Relaxed surfaces of Fe8Co (I4/mmm)

Miller indices refer to the conventional cell with roughly a = 8.6 Å, c = 2.8 Å. A slab's termination, or an adsorbate's site, needn't be the most stable one. Unless it was free, the lattice is the bulk crystal's, which may come from another functional.

A (100) slab (2 Co and 16 Fe atoms, net moment 47.4 μB), relaxed in RPBE:
18
Lattice="2.8699 0 0 0 8.6221 0 0 0 21.3142" pbc="T T F"
Fe 0 0 7.042
Fe 0 2.88 7.08
Fe 0 5.742 7.08
Fe 1.435 1.435 8.452
Co 1.435 4.311 8.454
Fe 1.435 7.187 8.452
Fe 0 0 9.927
Fe 0 2.878 9.926
Fe 0 5.744 9.926
Fe 1.435 1.433 11.389
Fe 1.435 4.311 11.387
Fe 1.435 7.189 11.389
Co 0 0 12.86
Fe 0 2.876 12.863
Fe 0 5.747 12.863
Fe 1.435 1.431 14.234
Fe 1.435 7.192 14.234
Fe 1.435 4.311 14.272

A (100) slab with O added as an adsorbate (6 Co, 48 Fe and 1 O atoms, net moment 143.4 μB), relaxed in RPBE with the first 27 atoms held:
55
Lattice="8.6097 0 0 0 8.6221 0 0 0 21.3142" pbc="T T F"
Fe 0 0 5.792
Fe 2.87 0 5.792
Fe 5.74 0 5.792
Fe 0 2.88 5.83
Fe 2.87 2.88 5.83
Fe 5.74 2.88 5.83
Fe 0 5.742 5.83
Fe 2.87 5.742 5.83
Fe 5.74 5.742 5.83
Fe 1.435 1.435 7.202
Fe 4.305 1.435 7.202
Fe 7.175 1.435 7.202
Co 1.435 4.311 7.204
Co 4.305 4.311 7.204
Co 7.175 4.311 7.204
Fe 1.435 7.187 7.202
Fe 4.305 7.187 7.202
Fe 7.175 7.187 7.202
Fe 0 0 8.677
Fe 2.87 0 8.677
Fe 5.74 0 8.677
Fe 0 2.878 8.676
Fe 2.87 2.878 8.676
Fe 5.74 2.878 8.676
Fe 0 5.744 8.676
Fe 2.87 5.744 8.676
Fe 5.74 5.744 8.676
Fe 1.442 1.438 10.141
Fe 7.167 1.438 10.141
Fe 1.441 4.311 10.147
Fe 7.169 4.311 10.147
Fe 1.443 7.185 10.14
Fe 7.167 7.185 10.14
Fe 4.305 1.434 10.152
Fe 4.305 4.311 10.161
Fe 4.305 7.188 10.151
Co 0 0 11.513
Co 2.867 0 11.62
Co 5.742 0 11.62
Fe 0 2.875 11.619
Fe 2.861 2.866 11.635
Fe 5.748 2.866 11.635
Fe 0 5.748 11.618
Fe 2.862 5.756 11.634
Fe 5.748 5.756 11.634
Fe 1.403 1.398 13.046
Fe 4.305 1.442 12.996
Fe 7.207 1.398 13.046
Fe 1.446 4.313 13.028
Fe 4.305 4.309 13.03
Fe 7.164 4.313 13.028
Fe 1.404 7.22 13.046
Fe 4.305 7.182 12.995
Fe 7.205 7.22 13.046
O 0 8.619 13.686

A (100) slab with O added as an adsorbate (6 Co, 48 Fe and 1 O atoms, net moment 143.5 μB), relaxed in RPBE with the first 27 atoms held:
55
Lattice="8.6097 0 0 0 8.6221 0 0 0 21.3142" pbc="T T F"
Fe 0 0 5.792
Fe 2.87 0 5.792
Fe 5.74 0 5.792
Fe 0 2.88 5.83
Fe 2.87 2.88 5.83
Fe 5.74 2.88 5.83
Fe 0 5.742 5.83
Fe 2.87 5.742 5.83
Fe 5.74 5.742 5.83
Fe 1.435 1.435 7.202
Fe 4.305 1.435 7.202
Fe 7.175 1.435 7.202
Co 1.435 4.311 7.204
Co 4.305 4.311 7.204
Co 7.175 4.311 7.204
Fe 1.435 7.187 7.202
Fe 4.305 7.187 7.202
Fe 7.175 7.187 7.202
Fe 0 0 8.677
Fe 2.87 0 8.677
Fe 5.74 0 8.677
Fe 0 2.878 8.676
Fe 2.87 2.878 8.676
Fe 5.74 2.878 8.676
Fe 0 5.744 8.676
Fe 2.87 5.744 8.676
Fe 5.74 5.744 8.676
Fe 1.444 1.42 10.138
Fe 4.305 1.426 10.147
Fe 7.166 1.42 10.138
Fe 1.444 4.319 10.134
Fe 4.305 4.317 10.149
Fe 7.166 4.319 10.134
Fe 1.438 7.191 10.151
Fe 4.305 7.193 10.167
Fe 7.171 7.191 10.151
Fe 0 2.869 11.51
Co 0 0.001 11.62
Co 2.856 0.012 11.64
Co 5.754 0.012 11.64
Fe 2.872 2.873 11.62
Fe 5.738 2.873 11.62
Fe 0 5.745 11.621
Fe 2.859 5.737 11.637
Fe 5.75 5.737 11.637
Fe 4.305 1.395 12.995
Fe 4.305 4.322 13.031
Fe 1.447 7.201 12.995
Fe 4.305 7.176 13.01
Fe 7.163 7.201 12.995
Fe 1.395 1.474 13.057
Fe 7.215 1.474 13.057
Fe 1.402 4.268 13.075
Fe 7.208 4.268 13.075
O 0 2.882 13.708

A (100) slab (6 Co and 48 Fe atoms, net moment 143.7 μB), relaxed in RPBE with the first 27 atoms held:
54
Lattice="8.6097 0 0 0 8.6221 0 0 0 21.3142" pbc="T T F"
Fe 0 0 5.792
Fe 2.87 0 5.792
Fe 5.74 0 5.792
Fe 0 2.88 5.83
Fe 2.87 2.88 5.83
Fe 5.74 2.88 5.83
Fe 0 5.742 5.83
Fe 2.87 5.742 5.83
Fe 5.74 5.742 5.83
Fe 1.435 1.435 7.202
Fe 4.305 1.435 7.202
Fe 7.175 1.435 7.202
Co 1.435 4.311 7.204
Co 4.305 4.311 7.204
Co 7.175 4.311 7.204
Fe 1.435 7.187 7.202
Fe 4.305 7.187 7.202
Fe 7.175 7.187 7.202
Fe 0 0 8.677
Fe 2.87 0 8.677
Fe 5.74 0 8.677
Fe 0 2.878 8.676
Fe 2.87 2.878 8.676
Fe 5.74 2.878 8.676
Fe 0 5.744 8.676
Fe 2.87 5.744 8.676
Fe 5.74 5.744 8.676
Fe 1.436 1.43 10.143
Fe 4.305 1.433 10.143
Fe 7.174 1.43 10.143
Fe 1.435 4.312 10.14
Fe 4.305 4.312 10.143
Fe 7.175 4.312 10.14
Fe 1.435 7.191 10.143
Fe 4.305 7.195 10.147
Fe 7.175 7.191 10.143
Co 0 0.003 11.612
Co 2.87 0.004 11.618
Co 5.74 0.004 11.618
Fe 0 2.878 11.612
Fe 2.866 2.873 11.615
Fe 5.744 2.873 11.615
Fe 0 5.75 11.618
Fe 2.867 5.749 11.616
Fe 5.743 5.749 11.616
Fe 1.406 1.44 13.006
Fe 4.305 1.417 12.986
Fe 7.204 1.44 13.006
Fe 1.428 4.298 13.028
Fe 4.305 4.321 13.021
Fe 7.181 4.298 13.028
Fe 1.447 7.212 12.99
Fe 4.305 7.176 13.004
Fe 7.162 7.212 12.99
